Relaxed structures: Pm-3m LaB6(111) on Pm-3m ThRh3(111)

1 cell of LaB6(111) on 1 of ThRh3(111), with [01-1] along [10-1]; the film is strained by −1.3% and −1.3% in the plane and +0.8% along its normal. The learned potential PET-MAD placed the film on the substrate, for up to three pairs of terminations. DFT then relaxed up to 6 Å on each side of the interface, with the rest of the substrate held and the rest of the film rigid, and the same atoms of each slab alone.

The interface (30 B, 5 La, 15 Rh and 5 Th atoms), relaxed in r2SCAN+rVV10:
55
Lattice="5.791 0 0 -2.8955 5.0152 0 0 0 35.84" pbc="T T F"
Th -0.001 3.34 7
Rh 1.489 0.862 7.17
Rh 4.31 0.85 7.171
Rh 2.897 3.297 7.172
Th 0.001 0 9.417
Rh -1.429 2.52 9.429
Rh 1.427 2.519 9.433
Rh -0.001 4.989 9.437
Rh 0 1.672 11.768
Th 2.895 1.672 11.768
Rh -1.448 4.179 11.768
Rh 1.448 4.179 11.768
Rh 1.453 0.838 14.149
Rh 4.347 0.835 14.149
Th 0 3.344 14.096
Rh 2.896 3.338 14.148
Th 0.002 0 16.532
Rh 2.898 0.01 16.513
Rh 1.46 2.502 16.506
Rh 4.336 2.503 16.513
B 0.005 2.33 18.212
B -0.871 3.848 18.213
B 0.882 3.846 18.213
La 2.899 1.671 18.992
B 0.004 1.03 19.33
B -1.997 4.499 19.332
B 2.007 4.497 19.331
B 0.879 0.506 20.77
B 4.919 0.502 20.769
B 2.903 4.003 20.771
La 0.007 3.341 21.23
B 2.02 1.167 21.779
B 3.776 1.16 21.78
B 2.903 2.684 21.779
B 2.894 0.657 23.211
B 2.03 2.183 23.21
B 3.783 2.168 23.211
La -2.889 5.013 23.713
B -0.846 2.825 24.192
B 0.879 2.862 24.189
B -0.011 4.336 24.191
B 0.01 2.334 25.644
B -0.867 3.84 25.643
B 0.876 3.847 25.645
La 2.907 1.669 26.096
B 0.01 0.993 26.632
B -2.027 4.512 26.63
B 2.037 4.517 26.633
B 0.864 0.491 28.112
B 4.948 0.491 28.117
B 2.902 4.027 28.113
La 0.007 3.335 28.457
B 2.104 1.204 28.873
B 3.708 1.209 28.876
B 2.904 2.597 28.879

The slab of Pm-3m ThRh3(111) alone (15 Rh and 5 Th atoms), relaxed in r2SCAN+rVV10:
20
Lattice="5.791 0 0 -2.8955 5.0152 0 0 0 23.04" pbc="T T F"
Th -0.001 3.34 6.746
Rh 1.489 0.862 6.916
Rh 4.31 0.85 6.917
Rh 2.897 3.297 6.918
Th 0.001 0 9.163
Rh -1.429 2.52 9.175
Rh 1.427 2.519 9.179
Rh -0.001 4.989 9.183
Rh 0 1.672 11.514
Th 2.895 1.672 11.514
Rh -1.448 4.179 11.514
Rh 1.448 4.179 11.514
Rh 1.425 0.822 13.861
Rh 4.374 0.819 13.863
Th 0.003 3.342 13.877
Rh 2.896 3.371 13.86
Rh 2.91 0.028 16.115
Rh 1.487 2.486 16.116
Rh 4.327 2.483 16.114
Th -2.88 5.008 16.285

The strained slab of Pm-3m LaB6(111) alone (30 B and 5 La atoms), relaxed in r2SCAN+rVV10:
35
Lattice="5.791 0 0 -2.8955 5.0152 0 0 0 24" pbc="T T F"
B -0.005 2.42 6.791
B -0.808 3.815 6.791
B 0.802 3.812 6.792
La 2.895 1.675 7.252
B -0.005 1.005 7.6
B -2.033 4.522 7.601
B 2.027 4.52 7.601
B 0.869 0.511 9.063
B 4.914 0.506 9.063
B 2.896 4.012 9.064
La -0.001 3.347 9.619
B 2.015 1.173 10.066
B 3.768 1.167 10.066
B 2.897 2.688 10.067
B 2.888 0.664 11.507
B 2.026 2.187 11.506
B 3.775 2.173 11.507
La 0.001 0.003 12.014
B -0.851 2.83 12.493
B 0.873 2.867 12.49
B -0.017 4.341 12.492
B 0.004 2.339 13.945
B -0.873 3.845 13.944
B 0.87 3.851 13.946
La 2.902 1.674 14.397
B 0.004 0.998 14.932
B -2.033 4.517 14.931
B 2.031 4.522 14.934
B 0.858 0.495 16.412
B 4.943 0.495 16.418
B 2.897 4.032 16.413
La 0.001 3.339 16.758
B 2.098 1.209 17.174
B 3.702 1.214 17.177
B 2.899 2.602 17.18
